Relaxed structures from a DFT study of AsH3 adsorbed on hydroxylated monoclinic ZrO2(-111), with 4.5 bridging OH per nm²

They can include metastable forms and reference structures, such as a clean host or a free molecule. Learned potentials proposed many of the starting structures, and made any amorphous part.

A slab (AsH15O78Zr36), relaxed in r2SCAN+rVV10 with the first 45 atoms held:
130
Lattice="11.9703 0 0 -4.9808 11.1149 0 0 0 27" pbc="T T F"
H 0.136 2.003 5.001
H 6.455 5.707 5.001
H 0.808 9.414 5
H 7.439 2.711 5.131
H 1.79 6.416 5.131
H -3.862 10.115 5.135
O -0.314 2.757 5.399
O 6.005 6.461 5.4
O 0.357 10.167 5.4
O 7.946 3.331 5.665
O 2.297 7.037 5.664
O -3.355 10.739 5.665
O 10.665 0.424 6.316
O 5.014 4.129 6.315
O -0.636 7.834 6.316
O 4.149 0.677 6.63
O 8.146 0.699 6.563
Zr 9.684 2.355 6.648
O -1.501 4.382 6.631
O 2.496 4.404 6.561
Zr 4.033 6.059 6.648
O -3.155 8.109 6.562
O 4.819 8.087 6.63
Zr -1.617 9.764 6.647
Zr 3.741 2.632 7.046
Zr -1.91 6.337 7.046
Zr 4.411 10.042 7.046
Zr 6.226 0.108 7.101
Zr 0.575 3.813 7.1
Zr 6.894 7.518 7.101
O 1.75 2.014 7.175
O 8.07 5.719 7.178
O 2.42 9.424 7.178
Zr 0.501 0.4 7.405
Zr 6.821 4.106 7.405
Zr 1.17 7.811 7.405
O 5.89 2.14 7.743
O 0.24 5.845 7.743
O 6.559 9.55 7.743
O -0.659 2.231 8.026
O 5.661 5.936 8.027
O 0.011 9.641 8.027
O 8.57 3.07 8.241
O 2.919 6.775 8.241
O -2.731 10.48 8.24
O 3.798 3.011 8.989
O -1.852 6.72 8.987
O 4.466 10.425 8.992
O 6.69 0.196 9.323
O 1.036 3.9 9.315
O 7.352 7.609 9.318
O 0.242 0.316 9.546
O 6.561 4.018 9.546
O 0.911 7.725 9.546
Zr 5.565 2.028 9.844
Zr -0.088 5.735 9.843
Zr 6.224 9.446 9.855
O 4.248 0.464 10.009
O -1.405 4.17 10.005
O 4.913 7.872 10.012
Zr -0.283 2.34 10.168
Zr 6.036 6.046 10.167
Zr 0.389 9.751 10.17
Zr 8.62 3.559 10.258
Zr 2.968 7.26 10.262
Zr -2.68 10.966 10.259
O 9.743 1.729 10.421
O 4.091 5.428 10.418
O -1.558 9.136 10.419
Zr 8.436 0.154 10.6
Zr 2.775 3.863 10.585
Zr -2.877 7.57 10.58
O 1.779 1.874 10.883
O 8.093 5.585 10.877
O 2.446 9.283 10.889
O 7.306 1.995 11.118
O 1.65 5.696 11.112
O -3.996 9.406 11.111
O 4.542 2.879 11.442
O -1.112 6.583 11.44
O 5.208 10.287 11.457
O -0.212 2.854 12.188
O 6.091 6.535 12.194
O 0.44 10.242 12.196
O 8.988 3.683 12.39
O 3.34 7.357 12.395
O -2.303 11.074 12.393
O 8.087 0.043 12.709
O 2.446 3.752 12.691
O -3.205 7.459 12.684
Zr 1.526 1.78 13.017
Zr 7.843 5.491 13.019
Zr 2.196 9.186 13.024
O 0.269 0.179 13.247
Zr 7.764 2.091 13.315
O 6.589 3.884 13.266
Zr 2.115 5.787 13.328
O 0.936 7.585 13.262
Zr -3.538 9.494 13.318
Zr 4.599 3.258 13.381
Zr -1.052 6.967 13.377
Zr 5.27 10.676 13.425
O 9.838 1.547 13.72
Zr -1.352 3.556 13.767
O 4.188 5.217 13.799
Zr 4.969 7.24 13.784
O -1.466 8.924 13.797
Zr -0.682 10.949 13.786
O 5.84 1.492 13.871
O 0.191 5.194 13.868
O 6.522 8.886 13.857
O 3.318 1.763 14.12
O -2.331 5.474 14.12
O 3.99 9.154 14.113
O 0.368 2.547 14.774
O 6.711 6.267 14.767
O 1.06 9.973 14.767
O 8.668 3.122 15.035
O 2.993 6.835 15.035
O -2.65 10.551 15.03
H 0.878 3.18 15.291
H 7.224 6.909 15.27
H 1.567 10.624 15.264
H 1.892 0.208 15.407
H 8.215 3.871 15.44
H 2.537 7.589 15.426
As 10.749 0.033 16.437
H 0.17 0.162 17.002
H 10.23 1.297 17.07
H 5.288 10.237 17.547

A slab (AsH15O78Zr36), relaxed in r2SCAN+rVV10 with the first 45 atoms held:
130
Lattice="11.9703 0 0 -4.9808 11.1149 0 0 0 27" pbc="T T F"
H 0.136 2.003 5.001
H 6.455 5.707 5.001
H 0.808 9.414 5
H 7.439 2.711 5.131
H 1.79 6.416 5.131
H -3.862 10.115 5.135
O -0.314 2.757 5.399
O 6.005 6.461 5.4
O 0.357 10.167 5.4
O 7.946 3.331 5.665
O 2.297 7.037 5.664
O -3.355 10.739 5.665
O 10.665 0.424 6.316
O 5.014 4.129 6.315
O -0.636 7.834 6.316
O 4.149 0.677 6.63
O 8.146 0.699 6.563
Zr 9.684 2.355 6.648
O -1.501 4.382 6.631
O 2.496 4.404 6.561
Zr 4.033 6.059 6.648
O -3.155 8.109 6.562
O 4.819 8.087 6.63
Zr -1.617 9.764 6.647
Zr 3.741 2.632 7.046
Zr -1.91 6.337 7.046
Zr 4.411 10.042 7.046
Zr 6.226 0.108 7.101
Zr 0.575 3.813 7.1
Zr 6.894 7.518 7.101
O 1.75 2.014 7.175
O 8.07 5.719 7.178
O 2.42 9.424 7.178
Zr 0.501 0.4 7.405
Zr 6.821 4.106 7.405
Zr 1.17 7.811 7.405
O 5.89 2.14 7.743
O 0.24 5.845 7.743
O 6.559 9.55 7.743
O -0.659 2.231 8.026
O 5.661 5.936 8.027
O 0.011 9.641 8.027
O 8.57 3.07 8.241
O 2.919 6.775 8.241
O -2.731 10.48 8.24
O 3.798 3.011 8.989
O -1.852 6.72 8.987
O 4.465 10.425 8.991
O 6.69 0.197 9.323
O 1.036 3.9 9.315
O 7.353 7.608 9.319
O 0.242 0.316 9.546
O 6.561 4.018 9.546
O 0.912 7.725 9.546
Zr 5.565 2.028 9.845
Zr -0.088 5.735 9.843
Zr 6.224 9.445 9.854
O 4.247 0.464 10.01
O -1.405 4.17 10.006
O 4.913 7.872 10.012
Zr -0.283 2.34 10.167
Zr 6.036 6.046 10.166
Zr 0.389 9.752 10.17
Zr 8.62 3.559 10.259
Zr 2.968 7.26 10.262
Zr -2.68 10.966 10.26
O 9.743 1.729 10.421
O 4.091 5.428 10.417
O -1.558 9.136 10.419
Zr 8.436 0.154 10.6
Zr 2.775 3.863 10.584
Zr -2.877 7.57 10.581
O 1.779 1.873 10.883
O 8.094 5.584 10.878
O 2.446 9.284 10.889
O 7.306 1.994 11.119
O 1.65 5.696 11.111
O -3.997 9.406 11.111
O 4.543 2.88 11.442
O -1.112 6.584 11.441
O 5.208 10.287 11.455
O -0.214 2.852 12.186
O 6.091 6.533 12.194
O 0.439 10.244 12.197
O 8.989 3.681 12.391
O 3.34 7.356 12.394
O -2.305 11.072 12.395
O 8.09 0.044 12.71
O 2.447 3.752 12.691
O -3.204 7.459 12.685
Zr 1.526 1.78 13.019
Zr 7.844 5.49 13.02
Zr 2.195 9.186 13.023
O 0.268 0.18 13.255
Zr 7.766 2.091 13.318
O 6.59 3.884 13.27
Zr 2.115 5.787 13.326
O 0.935 7.587 13.261
Zr -3.54 9.495 13.321
Zr 4.601 3.257 13.381
Zr -1.053 6.968 13.378
Zr 5.27 10.674 13.423
O 9.841 1.546 13.73
Zr -1.349 3.556 13.769
O 4.189 5.216 13.798
Zr 4.968 7.239 13.782
O -1.467 8.926 13.802
O 6.518 8.884 13.849
Zr -0.682 10.949 13.786
O 5.843 1.491 13.873
O 0.191 5.197 13.867
O 3.321 1.761 14.119
O -2.33 5.473 14.12
O 3.988 9.15 14.112
O 0.384 2.565 14.766
O 6.711 6.269 14.767
O 1.061 9.975 14.768
O 8.671 3.122 15.04
O 2.992 6.832 15.035
O -2.661 10.551 15.034
H 0.893 3.214 15.264
H 7.221 6.913 15.269
H 1.568 10.631 15.258
H 1.881 0.206 15.412
H 8.219 3.871 15.444
H 2.534 7.586 15.424
As 5.504 11.072 16.451
H 9.207 0.383 17.134
H 11.322 1.039 17.081
H 5.837 10.016 17.481

A slab (AsH15O78Zr36), relaxed in r2SCAN+rVV10 with the first 45 atoms held:
130
Lattice="11.9703 0 0 -4.9808 11.1149 0 0 0 27" pbc="T T F"
H 0.136 2.003 5.001
H 6.455 5.707 5.001
H 0.808 9.414 5
H 7.439 2.711 5.131
H 1.79 6.416 5.131
H -3.862 10.115 5.135
O -0.314 2.757 5.399
O 6.005 6.461 5.4
O 0.357 10.167 5.4
O 7.946 3.331 5.665
O 2.297 7.037 5.664
O -3.355 10.739 5.665
O 10.665 0.424 6.316
O 5.014 4.129 6.315
O -0.636 7.834 6.316
O 4.149 0.677 6.63
O 8.146 0.699 6.563
Zr 9.684 2.355 6.648
O -1.501 4.382 6.631
O 2.496 4.404 6.561
Zr 4.033 6.059 6.648
O -3.155 8.109 6.562
O 4.819 8.087 6.63
Zr -1.617 9.764 6.647
Zr 3.741 2.632 7.046
Zr -1.91 6.337 7.046
Zr 4.411 10.042 7.046
Zr 6.226 0.108 7.101
Zr 0.575 3.813 7.1
Zr 6.894 7.518 7.101
O 1.75 2.014 7.175
O 8.07 5.719 7.178
O 2.42 9.424 7.178
Zr 0.501 0.4 7.405
Zr 6.821 4.106 7.405
Zr 1.17 7.811 7.405
O 5.89 2.14 7.743
O 0.24 5.845 7.743
O 6.559 9.55 7.743
O -0.659 2.231 8.026
O 5.661 5.936 8.027
O 0.011 9.641 8.027
O 8.57 3.07 8.241
O 2.919 6.775 8.241
O -2.731 10.48 8.24
O 3.797 3.012 8.989
O -1.852 6.719 8.987
O 4.467 10.424 8.99
O 6.688 0.196 9.321
O 1.036 3.9 9.316
O 7.353 7.607 9.317
O 0.241 0.316 9.546
O 6.561 4.019 9.546
O 0.911 7.725 9.546
Zr 5.562 2.03 9.844
Zr -0.088 5.735 9.844
Zr 6.228 9.442 9.848
O 4.247 0.464 10.01
O -1.405 4.169 10.008
O 4.915 7.873 10.012
Zr -0.283 2.34 10.169
Zr 6.036 6.046 10.169
Zr 0.387 9.751 10.171
Zr 8.62 3.559 10.26
Zr 2.968 7.261 10.263
Zr -2.68 10.967 10.261
O 9.742 1.728 10.421
O 4.091 5.429 10.418
O -1.558 9.136 10.42
Zr 8.429 0.157 10.591
Zr 2.774 3.863 10.586
Zr -2.876 7.569 10.582
O 1.778 1.874 10.884
O 8.094 5.583 10.88
O 2.446 9.284 10.886
O 7.304 1.996 11.114
O 1.651 5.698 11.112
O -3.997 9.406 11.109
O 4.541 2.881 11.442
O -1.112 6.584 11.44
O 5.207 10.289 11.45
O -0.216 2.848 12.192
O 6.091 6.536 12.196
O 0.442 10.244 12.197
O 8.991 3.675 12.392
O 3.344 7.362 12.395
O -2.302 11.073 12.394
O 8.089 0.045 12.697
O 2.446 3.752 12.691
O -3.204 7.459 12.686
Zr 1.527 1.779 13.023
Zr 7.844 5.49 13.022
Zr 2.196 9.188 13.025
O 0.268 0.177 13.241
Zr 7.765 2.088 13.318
O 6.59 3.883 13.264
Zr 2.116 5.789 13.329
O 0.937 7.585 13.256
Zr -3.535 9.495 13.32
Zr 4.6 3.259 13.381
Zr -1.051 6.967 13.378
Zr 5.268 10.673 13.396
O 9.84 1.533 13.744
Zr -1.349 3.552 13.774
O 4.188 5.219 13.798
Zr 4.969 7.245 13.788
O -1.463 8.925 13.795
Zr -0.68 10.95 13.788
O 5.842 1.492 13.867
O 0.191 5.196 13.866
O 6.517 8.893 13.852
O 3.322 1.763 14.12
O -2.329 5.472 14.118
O 3.994 9.166 14.114
O 0.373 2.546 14.77
O 6.712 6.27 14.765
O 1.062 9.971 14.765
O 8.664 3.124 15.034
O 2.998 6.843 15.031
O -2.657 10.549 15.028
H 0.882 3.155 15.316
H 7.222 6.899 15.286
H 1.573 10.597 15.289
H 1.877 0.187 15.432
H 8.213 3.872 15.442
H 2.547 7.595 15.43
H 6.387 10.696 15.795
H 9.765 1.007 16.287
As 10.871 0.3 17.043
H 4.99 10.244 17.4
